Relaxed surfaces of La3Ga5O12 (Ia-3d)

Miller indices refer to the conventional cell with roughly a = 12.8 Å. A slab's termination, or an adsorbate's site, needn't be the most stable one. Unless it was free, the lattice is the bulk crystal's, which may come from another functional.

A (100) slab (40 Ga, 24 La and 96 O atoms), relaxed in r2SCAN with the first 68 atoms held:
160
Lattice="12.6613 0 0 0 12.6613 0 0 0 28.3013" pbc="T T F"
O 9.098 1.294 11.938
O 3.563 5.036 11.938
O 9.894 7.625 11.938
O 2.767 11.367 11.938
O 5.036 2.535 12.17
O 7.625 3.795 12.17
O 1.294 8.866 12.17
O 11.367 10.126 12.17
Ga 1.583 0 12.568
La 4.748 0 12.568
Ga 7.913 0 12.568
La 11.079 0 12.568
Ga 3.165 3.165 12.568
Ga 9.496 3.165 12.568
La 1.583 6.331 12.568
Ga 4.748 6.331 12.568
La 7.913 6.331 12.568
Ga 11.079 6.331 12.568
Ga 3.165 9.496 12.568
Ga 9.496 9.496 12.568
O 11.367 2.535 12.966
O 1.294 3.795 12.966
O 7.625 8.866 12.966
O 5.036 10.126 12.966
O 2.767 1.294 13.198
O 9.894 5.036 13.198
O 3.563 7.625 13.198
O 9.098 11.367 13.198
O 6.729 0.63 13.862
O 5.933 5.7 13.862
O 12.263 6.961 13.862
O 0.398 12.031 13.862
Ga 0 3.165 14.151
La 6.331 3.165 14.151
La 0 9.496 14.151
Ga 6.331 9.496 14.151
O 8.866 2.767 14.439
O 3.795 3.563 14.439
O 10.126 9.098 14.439
O 2.535 9.894 14.439
O 10.79 0.398 15.103
O 1.871 5.933 15.103
O 8.202 6.729 15.103
O 4.459 12.263 15.103
O 0.63 1.871 15.335
O 12.031 4.459 15.335
O 5.7 8.202 15.335
O 6.961 10.79 15.335
Ga 0 0 15.733
Ga 6.331 0 15.733
La 3.165 1.583 15.733
Ga 9.496 1.583 15.733
Ga 3.165 4.748 15.733
La 9.496 4.748 15.733
Ga 0 6.331 15.733
Ga 6.331 6.331 15.733
La 3.165 7.913 15.733
Ga 9.496 7.913 15.733
Ga 3.165 11.079 15.733
La 9.496 11.079 15.733
O 5.7 1.871 16.131
O 6.961 4.459 16.131
O 0.63 8.202 16.131
O 12.031 10.79 16.131
O 8.202 0.398 16.363
O 4.459 5.933 16.363
O 10.79 6.729 16.363
O 1.871 12.263 16.363
La 12.514 9.626 7.868
O 3.644 2.795 8.136
O 9.143 3.575 8.117
Ga 5.419 8.351 8.179
O 2.07 9.169 8.197
O 10.266 9.902 8.221
O 4.168 7.092 8.433
O 5.313 10.044 8.643
O 6.989 7.597 8.664
O 8.023 12.172 8.832
O 1.863 0.292 8.944
O 10.917 6.052 8.866
O 11.889 1.657 9.069
O 0.83 4.594 9.103
La 9.468 1.686 9.221
La 3.231 4.639 9.229
Ga 3.179 1.567 9.326
Ga 9.705 4.701 9.358
La 9.619 7.894 9.431
Ga 2.857 8.016 9.42
La 3.091 11.053 9.374
Ga 9.405 11.074 9.429
Ga 0.013 0.114 9.618
Ga 0.006 6.168 9.596
Ga 6.511 0.201 9.665
Ga 6.606 6.082 9.697
O 12.14 8.244 9.68
O 0.46 10.851 9.72
O 4.615 0.238 9.8
O 5.702 4.549 9.817
O 7.036 1.91 9.877
O 8.402 5.886 10.135
O 1.797 6.764 10.109
O 10.708 12.181 10.071
O 2.603 2.707 10.717
O 10.198 3.538 10.733
O 3.716 9.095 10.709
O 8.763 9.798 10.674
La 0.031 3.134 10.767
Ga 6.326 3.195 10.928
La 6.304 9.519 10.966
Ga 12.657 9.508 10.991
O 5.943 7.024 11.258
O 6.714 11.929 11.329
O 0.398 0.648 11.368
O 12.245 5.673 11.355
O 8.856 9.097 16.949
O 3.806 9.896 16.949
O 10.15 2.744 16.965
O 2.511 3.586 16.964
La -0.001 3.165 17.237
Ga 6.33 3.166 17.28
Ga 0 9.496 17.441
La 6.331 9.496 17.528
O 12.333 0.723 17.641
O 0.33 5.608 17.64
O 6.706 6.948 17.628
O 5.954 12.045 17.627
O 3.493 1.291 18.287
O 9.169 5.04 18.288
O 7.608 2.714 18.532
O 5.053 3.618 18.532
O 11.303 8.83 18.534
O 1.358 10.163 18.533
O 2.485 7.231 18.595
O 10.176 11.761 18.594
Ga 3.176 3.167 18.684
Ga 9.485 3.164 18.685
Ga 9.477 9.261 18.748
Ga 3.185 9.734 18.747
Ga 4.778 0.065 18.906
Ga 7.885 6.267 18.906
La 4.671 6.387 18.942
La 7.99 12.606 18.941
La 1.507 0 18.97
La 11.154 6.332 18.969
Ga 11.082 0.597 19.132
Ga 1.578 5.735 19.132
O 4.69 8.726 19.115
O 7.971 10.267 19.117
O 1.444 2.598 19.206
O 11.218 3.733 19.204
O 9.114 7.529 19.465
O 3.548 11.465 19.465
O 9.579 1.583 19.671
O 3.081 4.749 19.67
O 5.897 0.938 20.092
O 6.765 5.392 20.092
Ga 0 3.166 20.23
O 12.323 1.246 20.409
La 6.331 3.165 20.402
O 0.337 5.087 20.408

A (110) slab (40 Ga, 24 La and 96 O atoms), relaxed in r2SCAN:
160
Lattice="10.965 0 0 -3.655 10.3379 0 0 0 33.5457" pbc="T T F"
O 5.749 8.943 7.728
O 7.432 5.903 8.112
Ga 6.186 7.28 8.186
O 1.751 10.108 8.234
O 0.548 0.642 8.398
O 8.413 1.243 8.738
O 4.671 6.282 8.666
Ga 9.845 0.041 8.751
La -1.308 5.704 8.751
O -1.63 7.982 8.879
Ga 6.658 0.767 8.981
O 3.173 1.761 9.005
La 2.713 5.347 9
Ga 1.381 1.834 9.395
O 1.018 3.683 9.42
O 0.756 6.628 9.412
La -0.065 9.665 9.378
O 6.17 2.523 9.662
O 6.474 7.611 10.072
Ga 4.411 2.391 10.22
La 6.309 5.07 10.221
Ga -2.733 7.917 10.351
O 4.028 4.16 10.616
O 8.573 6.095 10.741
O 6.091 10.304 10.709
O 3.149 10.296 10.755
La 4.466 8.354 11.078
La 8.389 1.922 11.166
O -1.114 3.892 11.153
O 2.792 6.446 11.193
Ga 1.024 6.961 11.228
O 1.033 1.694 11.31
Ga 0.649 3.556 11.284
O 4.184 1.082 11.471
O 0.78 8.763 11.507
O -2.238 9.225 11.488
O 7.391 4.032 12.174
O 5.278 6.191 12.193
Ga 7.29 10.282 12.232
Ga 1.884 10.306 12.297
Ga 3.642 5.12 12.381
Ga 9.045 5.174 12.374
O 1.886 4.098 12.525
O -0.125 6.238 12.492
O 6.754 1.399 13.025
O 6.04 8.852 12.97
O 9.791 1.338 13.145
O 3.05 8.917 13.169
La 2.67 1.856 13.289
O 4.548 3.624 13.344
Ga 6.367 3.157 13.44
O 8.163 6.637 13.385
Ga 6.344 7.084 13.427
La -0.853 8.43 13.378
O 4.273 0.042 13.9
O -2.47 10.272 13.881
O -1.37 4.309 14.072
O 3.14 5.963 14.101
Ga 10.035 2.557 14.543
La 4.575 10.287 14.5
La 0.88 5.155 14.615
Ga 2.731 7.721 14.557
O 0.853 2.745 15.004
O 0.945 7.556 15.04
O 6.796 3.676 15.179
O 5.93 6.609 15.184
Ga 4.54 0.635 15.636
Ga -2.761 9.674 15.625
O 3.444 2.139 15.664
La 4.536 4.472 15.669
La 8.19 5.815 15.677
O -1.676 8.163 15.704
O 8.959 1.848 15.878
O 3.791 8.432 15.905
O 6.338 0.933 16.034
O 6.415 9.341 16.033
O 2.29 4.517 16.619
O -0.528 5.792 16.629
Ga 1.803 2.564 16.752
Ga 7.282 2.551 16.762
Ga -0.024 7.733 16.794
Ga 5.455 7.72 16.784
O 1.3 0.623 16.917
O 0.462 9.686 16.926
O 8.242 4.172 17.513
O 4.51 6.102 17.511
O 5.618 3.263 17.641
O 7.132 7.017 17.667
O 0.151 2.994 17.842
La 10.018 0.646 17.869
Ga -0.934 4.505 17.921
Ga 2.713 5.804 17.91
O 1.616 7.308 17.881
La 2.708 9.641 17.877
O 7.758 1.44 18.361
O 4.969 8.845 18.367
O 2.772 2.387 18.506
O -0.974 7.914 18.541
La -0.947 10.324 18.931
Ga 4.558 2.552 18.988
La 6.402 5.118 19.046
Ga 8.207 7.726 19.003
O 4.968 0.794 19.444
O -3.197 9.478 19.474
O 2.445 5.211 19.646
O -0.643 5.103 19.665
Ga 8.172 1.915 20.119
Ga 4.54 8.326 20.105
O 9.991 1.468 20.161
La 0.975 3.261 20.167
O 2.721 8.793 20.202
La 0.842 7.025 20.257
O 4.877 3.748 20.376
O 7.964 6.507 20.401
O 4.926 6.568 20.521
O 7.868 3.683 20.576
O 0.058 9.267 21.021
O 1.703 1.069 21.053
Ga 10.872 0.005 21.172
Ga 3.712 5.137 21.248
Ga 1.815 10.289 21.165
Ga 9.118 5.113 21.314
O 7.105 1.022 21.353
O 5.563 9.201 21.372
O 2.608 3.595 22.038
O -0.41 4.056 22.057
O 2.356 6.251 22.074
O -0.795 6.863 22.236
Ga 2.851 1.792 22.318
Ga -1.179 8.725 22.262
O 4.619 1.277 22.352
La 6.561 7.091 22.38
O -2.942 9.06 22.393
La 6.294 3.185 22.467
O 10.401 0.927 22.805
O 4.976 5.127 22.791
O 7.919 5.135 22.837
O 2.2 9.329 22.929
Ga -0.906 2.748 23.195
Ga 2.584 7.56 23.326
La 4.482 10.239 23.325
O 8.302 2.442 23.474
O 4.342 7.692 23.884
O 2.584 1.459 24.134
O -0.81 8.852 24.126
La 1.762 4.496 24.167
Ga -0.446 7.003 24.151
La 4.54 0.178 24.546
O 1.345 6.929 24.541
Ga 4.831 5.936 24.565
O 0.197 2.813 24.667
La 0.519 0.535 24.794
Ga 8.017 5.21 24.795
O 6.585 6.412 24.807
O 6.498 1.113 24.88
O -1.28 5.811 25.148
O 3.579 4.939 25.312
O 9.26 0.734 25.434
Ga 8.013 2.111 25.36
O 7.577 3.774 25.818

A (100) slab (40 Ga, 24 La and 96 O atoms), relaxed in r2SCAN with the first 64 atoms held:
160
Lattice="12.6613 0 0 0 12.6613 0 0 0 28.0128" pbc="T T F"
O 3.563 1.294 11.938
O 9.098 5.036 11.938
O 2.767 7.625 11.938
O 9.894 11.367 11.938
O 7.625 2.535 12.17
O 5.036 3.795 12.17
O 11.367 8.866 12.17
O 1.294 10.126 12.17
La 1.583 0 12.568
Ga 4.748 0 12.568
La 7.913 0 12.568
Ga 11.079 0 12.568
Ga 3.165 3.165 12.568
Ga 9.496 3.165 12.568
Ga 1.583 6.331 12.568
La 4.748 6.331 12.568
Ga 7.913 6.331 12.568
La 11.079 6.331 12.568
Ga 3.165 9.496 12.568
Ga 9.496 9.496 12.568
O 1.294 2.535 12.966
O 11.367 3.795 12.966
O 5.036 8.866 12.966
O 7.625 10.126 12.966
O 9.894 1.294 13.198
O 2.767 5.036 13.198
O 9.098 7.625 13.198
O 3.563 11.367 13.198
O 5.933 0.63 13.862
O 6.729 5.7 13.862
O 0.398 6.961 13.862
O 12.263 12.031 13.862
Ga 0 3.165 14.151
La 6.331 3.165 14.151
La 0 9.496 14.151
Ga 6.331 9.496 14.151
O 3.795 2.767 14.439
O 8.866 3.563 14.439
O 2.535 9.098 14.439
O 10.126 9.894 14.439
O 1.871 0.398 15.103
O 10.79 5.933 15.103
O 4.459 6.729 15.103
O 8.202 12.263 15.103
O 12.031 1.871 15.335
O 0.63 4.459 15.335
O 6.961 8.202 15.335
O 5.7 10.79 15.335
Ga 0 0 15.733
Ga 6.331 0 15.733
Ga 3.165 1.583 15.733
La 9.496 1.583 15.733
La 3.165 4.748 15.733
Ga 9.496 4.748 15.733
Ga 0 6.331 15.733
Ga 6.331 6.331 15.733
Ga 3.165 7.913 15.733
La 9.496 7.913 15.733
La 3.165 11.079 15.733
Ga 9.496 11.079 15.733
O 6.961 1.871 16.131
O 5.7 4.459 16.131
O 12.031 8.202 16.131
O 0.63 10.79 16.131
Ga 0 3.165 7.571
Ga 6.331 9.496 7.571
La 6.331 3.165 7.891
La 0 9.496 7.891
O 8.59 2.746 8.186
O 4.071 3.585 8.186
O 10.402 9.076 8.186
O 2.259 9.916 8.186
O 10.793 0.367 8.824
O 1.869 5.964 8.824
O 8.199 6.697 8.824
O 4.462 12.295 8.824
O 0.66 1.844 8.948
O 12.001 4.487 8.948
O 5.671 8.175 8.948
O 6.991 10.817 8.948
Ga 9.445 1.568 9.36
Ga 3.216 4.763 9.36
Ga 9.547 7.898 9.36
Ga 3.115 11.093 9.36
La 3.207 1.62 9.454
La 9.455 4.711 9.454
La 3.124 7.951 9.454
La 9.537 11.041 9.454
Ga 12.576 0.172 9.557
Ga 0.085 6.159 9.557
Ga 6.416 6.503 9.557
Ga 6.245 12.489 9.557
O 5.83 1.834 9.683
O 6.832 4.496 9.683
O 0.501 8.165 9.683
O 12.16 10.827 9.683
O 8.157 0.333 9.907
O 4.504 5.997 9.907
O 10.835 6.664 9.907
O 1.827 12.328 9.907
O 10.107 2.756 10.641
O 2.555 3.574 10.641
O 8.885 9.087 10.641
O 3.776 9.905 10.641
La 0 3.165 11.005
Ga 6.331 3.165 11.009
Ga 0 9.496 11.009
La 6.331 9.496 11.005
O 12.243 0.692 11.307
O 0.418 5.638 11.307
O 6.749 7.023 11.307
O 5.912 11.969 11.307
O 4.454 0.404 16.297
O 8.207 5.927 16.297
O 1.877 6.734 16.297
O 10.784 12.258 16.297
O 2.453 2.778 16.892
O 10.208 3.553 16.892
O 3.878 9.108 16.892
O 8.783 9.883 16.892
Ga 6.331 3.165 17.423
Ga 0 9.496 17.423
O 0.335 0.64 17.543
O 12.326 5.691 17.543
O 5.996 6.97 17.543
O 6.666 12.022 17.543
La 0 3.165 17.572
La 6.331 9.496 17.572
O 9.052 1.233 18.198
O 3.61 5.098 18.198
O 9.94 7.564 18.198
O 2.721 11.428 18.198
O 4.936 2.561 18.415
O 7.725 3.77 18.415
O 1.394 8.891 18.415
O 11.267 10.1 18.415
Ga 3.173 3.141 18.653
Ga 9.488 3.19 18.653
Ga 3.158 9.471 18.653
Ga 9.503 9.521 18.653
Ga 1.557 0.079 18.847
Ga 11.104 6.252 18.847
Ga 4.773 6.409 18.847
Ga 7.888 12.583 18.847
La 4.772 0.135 19.049
La 7.889 6.196 19.049
La 1.559 6.465 19.049
La 11.103 12.527 19.049
O 11.078 2.345 19.178
O 1.583 3.986 19.178
O 7.914 8.676 19.178
O 4.748 10.316 19.178
O 2.772 1.374 19.352
O 9.889 4.956 19.352
O 3.559 7.705 19.352
O 9.102 11.287 19.352
O 6.685 0.386 20.112
O 5.976 5.944 20.112
O 12.307 6.717 20.112
O 0.355 12.275 20.112

A (211) slab (40 Ga, 24 La and 96 O atoms), relaxed in r2SCAN with the first 66 atoms held:
160
Lattice="10.965 0 0 0 17.9057 0 0 0 26.5702" pbc="T T F"
O 6.697 3.749 11.191
O 1.214 5.203 11.191
O 2.314 10.557 11.227
O 4.536 12.388 11.199
O 10.019 14.471 11.199
O 7.797 16.301 11.227
O 8.984 0.877 11.647
O 3.501 8.075 11.647
La 2.741 3.357 11.697
La 8.224 5.596 11.697
Ga 2.741 12.31 11.697
Ga 8.224 14.548 11.697
O 3.501 1.042 11.931
O 8.984 7.911 11.931
O 8.256 10.722 12.161
O 2.774 16.137 12.161
Ga 1.827 0 12.343
Ga 7.31 0 12.343
Ga 10.051 2.238 12.343
Ga 4.569 6.715 12.343
Ga 1.827 8.953 12.343
Ga 7.31 8.953 12.343
Ga 10.051 11.191 12.343
Ga 4.569 15.668 12.343
O 0.881 1.769 12.525
O 6.364 7.184 12.525
O 5.636 9.995 12.755
O 0.154 16.864 12.755
Ga 6.396 3.357 12.989
Ga 0.914 5.596 12.989
O 0.154 9.83 13.039
La 6.396 12.31 12.989
La 0.914 14.548 12.989
O 5.636 17.028 13.039
O 6.823 1.604 13.459
O 4.601 3.435 13.486
O 10.084 5.518 13.486
O 1.341 7.348 13.459
O 2.441 12.702 13.494
O 7.923 14.156 13.494
O 10.352 12.552 13.581
O 4.869 14.307 13.581
O 1.981 4.312 13.819
O 7.464 4.641 13.819
O 2.774 9.68 13.965
O 8.256 17.179 13.965
O 9.624 2.708 14.096
O 4.142 6.245 14.096
O 2.314 0.164 14.29
La 4.569 1.119 14.281
La 10.051 7.834 14.281
O 7.797 8.789 14.29
Ga 4.569 10.072 14.281
Ga 10.051 16.787 14.281
O 4.869 11.825 14.84
O 10.352 15.034 14.84
La 0.914 2.238 14.927
Ga 3.655 4.476 14.927
Ga 9.137 4.476 14.927
La 6.396 6.715 14.927
La 0.914 11.191 14.927
Ga 3.655 13.429 14.927
Ga 9.137 13.429 14.927
La 6.396 15.668 14.927
O 7.923 11.825 15.014
O 2.441 15.034 15.014
Ga 2.838 12.442 8.327
O 1.043 12.546 8.339
O 6.526 14.313 8.339
Ga 8.32 14.416 8.327
O 3.09 10.673 8.461
O 8.572 16.186 8.461
O 9.395 13.063 8.606
O 3.912 13.795 8.606
O 9.933 1.194 8.941
O 4.451 7.759 8.941
O 9.697 9.234 9.168
O 6.025 11.541 9.166
O 0.542 15.318 9.166
O 4.215 17.625 9.168
La 0.824 10.38 9.267
La 6.306 16.479 9.267
O 1.107 3.268 9.44
O 6.59 5.685 9.44
Ga 0.633 1.532 9.493
Ga 6.115 7.421 9.493
La 8.191 11.154 9.665
Ga 5.524 13.318 9.71
Ga 0.042 13.541 9.71
La 2.709 15.705 9.665
La 8.068 2.094 9.844
O 4.42 2.87 9.808
O 9.902 6.083 9.808
La 2.586 6.859 9.844
Ga 5.389 4.405 10.089
Ga 10.872 4.548 10.089
O 1.345 0.095 10.298
O 6.828 8.858 10.298
La 4.593 10.101 10.28
La 10.076 16.757 10.28
Ga 4.534 1.034 10.374
Ga 10.017 7.919 10.374
O 6.404 0.725 10.619
O 0.921 8.228 10.619
O 10.482 11.721 10.613
O 5 15.137 10.613
O 7.227 13.274 10.832
O 1.745 13.584 10.832
O 9.618 3.534 11.021
O 4.135 5.419 11.021
O 10.537 0.19 15.409
O 5.055 8.763 15.409
Ga 8.17 10.079 15.609
Ga 2.688 16.78 15.609
La 8.321 1.211 15.74
O 3.229 2.646 15.657
O 8.711 6.307 15.657
La 2.838 7.742 15.74
O 10.014 9.745 15.801
O 4.531 17.114 15.801
O 10.765 4.221 15.964
O 5.282 4.732 15.964
O 10.487 12.808 16.171
O 5.005 14.05 16.171
O 6.002 1.659 16.292
O 8.138 3.478 16.28
O 2.655 5.475 16.28
O 0.52 7.294 16.292
O 2.476 12.458 16.421
O 7.959 14.401 16.421
Ga 6.364 3.495 16.859
Ga 0.882 5.458 16.859
La 6.239 12.365 16.899
La 0.757 14.494 16.899
O 6.979 10.125 16.99
O 1.496 16.734 16.99
O 1.521 9.815 17.078
O 7.003 17.044 17.078
Ga 5.36 0.172 17.246
Ga 10.843 8.781 17.246
Ga 0.068 0.089 17.296
O 1.198 1.604 17.261
O 6.681 7.349 17.261
Ga 5.55 8.864 17.296
Ga 2.925 10.947 17.359
Ga 8.407 15.911 17.359
Ga 2.959 2.107 17.597
Ga 8.441 6.846 17.597
O 9.526 1.126 17.702
O 4.043 7.827 17.702
O 4.592 10.704 17.827
O 10.075 16.155 17.827
O 3.979 0.682 18.204
O 9.462 8.27 18.204
La 9.832 3.638 18.376
La 4.349 5.314 18.376
O 3.1 3.588 18.557
O 6.032 3.87 18.55
O 0.549 5.083 18.55
O 8.582 5.365 18.557
